Relaxed crystal structures

Zr2PbN (P63/mmc), relaxed in r2SCAN:
{"group": "P6_3/mmc", "cell": {"a": 3.344, "c": 14.785}, "sites": [["Zr", "4f", "1/3", "2/3", 0.5828], ["Pb", "2c", "1/3", "2/3", 0.25], ["N", "2a", 0, 0, 0]]}

Ti2GaN (P63/mmc), relaxed in r2SCANh:
{"group": "P6_3/mmc", "cell": {"a": 2.986, "c": 13.244}, "sites": [["Ti", "4f", "1/3", "2/3", 0.5869], ["Ga", "2c", "1/3", "2/3", 0.25], ["N", "2a", 0, 0, 0]]}
